Relaxed structures: Fm-3m Ar(110) on P213 RuSi(110)

3 cells of Ar(110) on 2 of RuSi(110), with [1-1-2] along [1-10]; the film is strained by +4.9% and +4.9% in the plane and −2.8% along its normal. The learned potential PET-MAD placed the film on the substrate, for up to three pairs of terminations. DFT then relaxed up to 6 Å on each side of the interface, with the rest of the substrate held and the rest of the film rigid, and the same atoms of each slab alone.

The interface (Ar30Ru56Si56), relaxed in r2SCAN+rVV10:
142
Lattice="0 6.6485 0 -9.4023 0 0 0 0 56" pbc="T T F"
Si -6.559 3.233 7.218
Si -1.858 3.233 7.218
Ru -8.878 2.634 7.741
Ru -4.176 2.634 7.741
Si -7.508 0.644 7.89
Si -2.806 0.644 7.89
Ru -5.184 0.105 8.488
Ru -0.482 0.105 8.488
Ru -7.497 4.997 8.613
Ru -2.796 4.997 8.613
Si -5.087 4.452 9.155
Si -0.386 4.452 9.155
Ru -6.482 2.418 9.428
Ru -1.78 2.418 9.428
Si -8.963 1.733 9.956
Si -4.262 1.733 9.956
Si -6.613 6.608 10.405
Si -1.912 6.608 10.405
Si -7.447 3.952 10.997
Si -2.746 3.952 10.997
Ru -8.857 5.855 11
Ru -4.156 5.855 11
Ru -5.256 3.335 11.812
Ru -0.555 3.335 11.812
Ru -7.604 1.663 11.887
Ru -2.903 1.663 11.887
Si -5.114 1.078 12.659
Si -0.413 1.078 12.659
Ru -6.487 5.785 12.659
Ru -1.786 5.785 12.659
Si -8.99 4.986 13.243
Si -4.288 4.986 13.243
Si -6.639 3.324 13.737
Si -1.938 3.324 13.737
Si -7.465 0.584 14.321
Si -2.763 0.584 14.321
Ru -8.838 2.525 14.321
Ru -4.136 2.525 14.321
Ru -5.266 0 15.12
Ru -0.565 0 15.12
Ru -7.616 4.986 15.185
Ru -2.915 4.986 15.185
Ru -6.487 2.461 15.983
Ru -1.786 2.461 15.983
Si -5.114 4.403 15.983
Si -0.413 4.403 15.983
Si -8.99 1.662 16.567
Si -4.288 1.662 16.567
Si -6.639 0 17.062
Si -1.938 0 17.062
Si -7.465 3.908 17.645
Si -2.763 3.908 17.645
Ru -8.838 5.85 17.645
Ru -4.136 5.85 17.645
Ru -5.266 3.324 18.444
Ru -0.565 3.324 18.444
Ru -7.616 1.662 18.509
Ru -2.915 1.662 18.509
Si -5.114 1.078 19.308
Si -0.413 1.078 19.308
Ru -6.487 5.785 19.308
Ru -1.786 5.785 19.308
Si -8.99 4.986 19.891
Si -4.288 4.986 19.891
Si -6.639 3.324 20.386
Si -1.938 3.324 20.386
Si -7.465 0.584 20.97
Si -2.763 0.584 20.97
Ru -8.838 2.525 20.97
Ru -4.136 2.525 20.97
Ru -5.266 0 21.768
Ru -0.565 0 21.768
Ru -7.616 4.986 21.833
Ru -2.915 4.986 21.833
Ru -6.487 2.461 22.632
Ru -1.786 2.461 22.632
Si -5.114 4.403 22.632
Si -0.413 4.403 22.632
Si -8.99 1.662 23.215
Si -4.288 1.662 23.215
Si -6.639 0 23.71
Si -1.938 0 23.71
Si -7.465 3.908 24.294
Si -2.763 3.908 24.294
Ru -8.838 5.85 24.294
Ru -4.136 5.85 24.294
Ru -7.603 1.657 25.126
Ru -2.902 1.657 25.127
Ru -5.262 3.327 25.061
Ru -0.561 3.328 25.06
Si -5.089 1.035 25.951
Si -0.387 1.035 25.95
Ru -6.498 5.787 25.958
Ru -1.796 5.787 25.959
Si -8.974 4.997 26.573
Si -4.272 4.996 26.57
Si -6.598 3.269 27.019
Si -1.897 3.269 27.019
Ru -8.823 2.545 27.511
Ru -4.123 2.542 27.516
Si -7.44 0.548 27.819
Si -2.738 0.548 27.822
Ru -5.146 6.622 28.328
Ru -0.443 6.627 28.331
Ru -7.544 4.904 28.464
Ru -2.84 4.904 28.461
Si -5.145 4.36 29.13
Ru -6.495 2.392 29.206
Ru -1.794 2.397 29.206
Si -0.443 4.368 29.152
Si -8.878 1.733 29.739
Si -4.175 1.711 29.75
Ar -7.189 5.907 32.148
Ar -3.805 4.604 32.537
Ar -1.175 0.361 32.706
Ar -6.683 2.574 33.129
Ar -0.495 3.726 33.419
Ar -4.053 0.891 34.514
Ar -6.492 5.272 35.644
Ar -9.131 1.246 35.934
Ar -3.017 3.881 35.994
Ar -2.978 0.216 37.79
Ar -6.112 2.432 37.79
Ar -9.246 4.648 37.79
Ar -9.246 1.324 39.57
Ar -2.978 3.54 39.57
Ar -6.112 5.756 39.57
Ar -2.978 0.216 41.35
Ar -6.112 2.432 41.35
Ar -9.246 4.648 41.35
Ar -9.246 1.324 43.129
Ar -2.978 3.54 43.129
Ar -6.112 5.756 43.129
Ar -2.987 0.208 45.003
Ar -6.121 2.424 45.003
Ar -9.255 4.64 45.003
Ar -9.263 1.292 46.868
Ar -2.995 3.508 46.868
Ar -6.129 5.724 46.868
Ar -3 0.177 48.699
Ar -6.134 2.394 48.699
Ar -9.268 4.61 48.699

The strained slab of Fm-3m Ar(110) alone (Ar30), relaxed in r2SCAN+rVV10:
30
Lattice="0 6.6485 0 -9.4023 0 0 0 0 30.24" pbc="T T F"
Ar -9.313 1.29 6.926
Ar -3.041 3.516 6.91
Ar -6.158 5.733 6.904
Ar -3.018 0.185 8.696
Ar -6.155 2.395 8.691
Ar -9.303 4.614 8.691
Ar -9.285 1.335 10.586
Ar -3.003 3.536 10.577
Ar -6.151 5.764 10.579
Ar -3.013 0.246 12.427
Ar -6.147 2.463 12.427
Ar -9.281 4.679 12.427
Ar -9.281 1.354 14.207
Ar -3.013 3.571 14.207
Ar -6.147 5.787 14.207
Ar -3.013 0.246 15.987
Ar -6.147 2.463 15.987
Ar -9.281 4.679 15.987
Ar -9.281 1.354 17.767
Ar -3.013 3.571 17.767
Ar -6.147 5.787 17.767
Ar -3.021 0.238 19.64
Ar -6.155 2.455 19.64
Ar -9.289 4.671 19.64
Ar -9.297 1.322 21.505
Ar -3.029 3.538 21.505
Ar -6.163 5.755 21.505
Ar -3.035 0.208 23.336
Ar -6.169 2.424 23.336
Ar -9.303 4.64 23.336
